Relaxed point defects in HfCoGe (Pnma)

Each is one defect in a periodic cell, named by the atoms that it adds and removes. Nearby atoms may have rearranged, and its site needn't be the most stable one. Unless it was free, the lattice is the bulk crystal's, which may come from another functional.

One Hf vacancy (Co16Ge16Hf15, net moment 11.7 μB), relaxed in r2SCAN:
47
Lattice="-6.4367 0 7.08 -6.4367 0 -7.08 6.4367 -7.9607 0" pbc="T T T"
Ge -1.427 -6.966 -6.351
Hf -3.243 -4.99 -5.707
Hf -6.413 -1 -4.969
Ge -4.625 -3.013 -4.311
Ge 1.787 -6.966 -4.191
Co -2.301 -6.966 -4.055
Co -2.202 -3.023 -3.993
Co -4.165 -4.995 -3.089
Co -4.143 -1.036 -3.123
Ge -1.715 -5.047 -2.774
Ge -1.766 -0.997 -2.801
Ge -8.151 -0.923 -2.774
Hf -6.426 -3.001 -2.137
Hf 0.011 -2.969 -2.137
Hf 3.162 -6.966 -1.482
Hf -3.22 -2.995 -1.454
Hf -3.136 -6.966 -1.428
Ge 1.336 -5.037 -0.854
Ge -5.1 -0.934 -0.854
Ge -4.988 -4.991 -0.753
Co -7.409 -4.986 -0.464
Co -1.042 -4.94 -0.451
Co -7.478 -1.031 -0.451
Co -0.972 -0.984 -0.464
Co 1.045 -6.966 0.449
Co -5.431 -2.963 0.424
Co 1.006 -3.007 0.424
Co -5.453 -6.966 0.512
Ge -1.388 -6.966 0.742
Ge -7.863 -3.007 0.745
Ge -1.426 -2.964 0.745
Hf -3.197 -4.987 1.424
Hf -9.634 -0.983 1.424
Hf -3.243 -0.981 1.373
Hf -6.413 -4.97 2.112
Hf 0.005 -4.971 2.08
Hf -6.432 -1 2.08
Ge 1.77 -6.966 2.773
Ge -4.625 -2.958 2.769
Co -2.223 -6.966 3.06
Co -2.202 -2.947 3.087
Co -4.143 -4.935 3.957
Co -4.165 -0.975 3.991
Ge -1.766 -4.974 4.279
Hf 0.019 -6.966 4.974
Hf -3.22 -2.976 5.626
Ge -4.988 -0.979 6.327

One Co vacancy (Co15Ge16Hf16, net moment 13.6 μB), relaxed in r2SCAN:
47
Lattice="-6.4367 0 7.08 -6.4367 0 -7.08 6.4367 -7.9607 0" pbc="T T T"
Ge -1.414 -6.966 -6.374
Hf -3.234 -4.983 -5.652
Hf -6.457 -0.982 -4.999
Ge -4.671 -2.989 -4.282
Co -2.224 -6.966 -4.021
Co -2.231 -2.991 -4.012
Co -4.191 -4.973 -3.075
Co -4.203 -1.001 -3.074
Ge -1.762 -4.971 -2.797
Ge -8.199 -0.999 -2.797
Ge -1.79 -0.997 -2.799
Hf 0.011 -6.966 -2.103
Hf -6.418 -3.016 -2.088
Hf 0.018 -2.955 -2.088
Hf -3.189 -6.966 -1.466
Hf 3.213 -6.966 -1.435
Hf -3.215 -3.006 -1.44
Ge -5.003 -5.064 -0.686
Ge 1.437 -4.962 -0.742
Ge -4.999 -1.009 -0.742
Ge -11.44 -0.906 -0.686
Co -7.437 -4.967 -0.475
Co -0.965 -4.973 -0.465
Co -7.402 -0.997 -0.465
Co -1 -1.004 -0.475
Co 0.967 -6.966 0.458
Co -5.458 -3.017 0.466
Co 0.979 -2.954 0.466
Ge -1.464 -6.966 0.738
Ge -7.878 -2.988 0.735
Ge -1.442 -2.982 0.735
Hf -3.234 -0.988 1.428
Hf -3.203 -4.94 1.461
Hf -9.639 -1.031 1.461
Hf -6.457 -4.989 2.081
Hf -0.016 -4.98 2.104
Hf -6.453 -0.99 2.104
Ge -4.672 -6.966 2.795
Ge 1.768 -6.966 2.805
Ge -4.671 -2.981 2.798
Co -2.263 -6.966 3.065
Co -2.231 -2.98 3.068
Co -4.203 -4.969 4.006
Co -4.191 -0.998 4.005
Ge -1.79 -4.974 4.281
Hf -0.015 -6.966 5.027
Hf -3.215 -2.965 5.64

One Ge vacancy (Co16Ge15Hf16, net moment 13.3 μB), relaxed in r2SCAN:
47
Lattice="-6.4367 0 7.08 -6.4367 0 -7.08 6.4367 -7.9607 0" pbc="T T T"
Ge -1.483 -6.966 -6.277
Hf -3.247 -4.958 -5.603
Hf -6.456 -0.968 -4.908
Ge -4.68 -2.988 -4.189
Co -2.255 -6.966 -3.929
Co -2.25 -3.003 -3.935
Co -4.229 -5.001 -3.049
Co -4.319 -0.994 -2.982
Ge -1.828 -4.998 -2.704
Ge -8.265 -0.974 -2.704
Hf 0.038 -6.966 -2.145
Hf -6.49 -2.997 -2.044
Hf -0.053 -2.975 -2.044
Hf 3.145 -6.966 -1.389
Hf -3.266 -2.932 -1.402
Hf -2.974 -6.966 -1.057
Ge -4.998 -5.019 -0.743
Ge 1.333 -4.996 -0.651
Ge -5.103 -0.976 -0.651
Co -7.443 -5 -0.466
Co -1.007 -0.971 -0.466
Co -1.135 -5.111 -0.311
Co -7.571 -0.861 -0.311
Co -5.512 -6.966 0.52
Co 0.735 -6.966 0.544
Co -5.43 -3.034 0.508
Co 1.006 -2.937 0.508
Ge -7.868 -3.018 0.751
Ge -1.431 -2.954 0.751
Hf -3.254 -4.872 1.467
Hf -9.691 -1.1 1.467
Hf -3.247 -1.013 1.477
Co -1.635 -6.966 1.773
Hf 0.001 -4.903 2.102
Hf -6.435 -1.069 2.102
Hf -6.456 -5.004 2.172
Ge -4.456 -6.966 2.785
Ge 1.748 -6.966 2.785
Ge -4.68 -2.984 2.891
Co -2.25 -2.968 3.145
Co -4.229 -0.971 4.031
Co -4.319 -4.978 4.098
Ge -1.865 -5.096 4.193
Ge -8.302 -0.876 4.193
Hf 0.03 -6.966 4.945
Hf -3.266 -3.04 5.678
Ge -4.998 -0.953 6.337
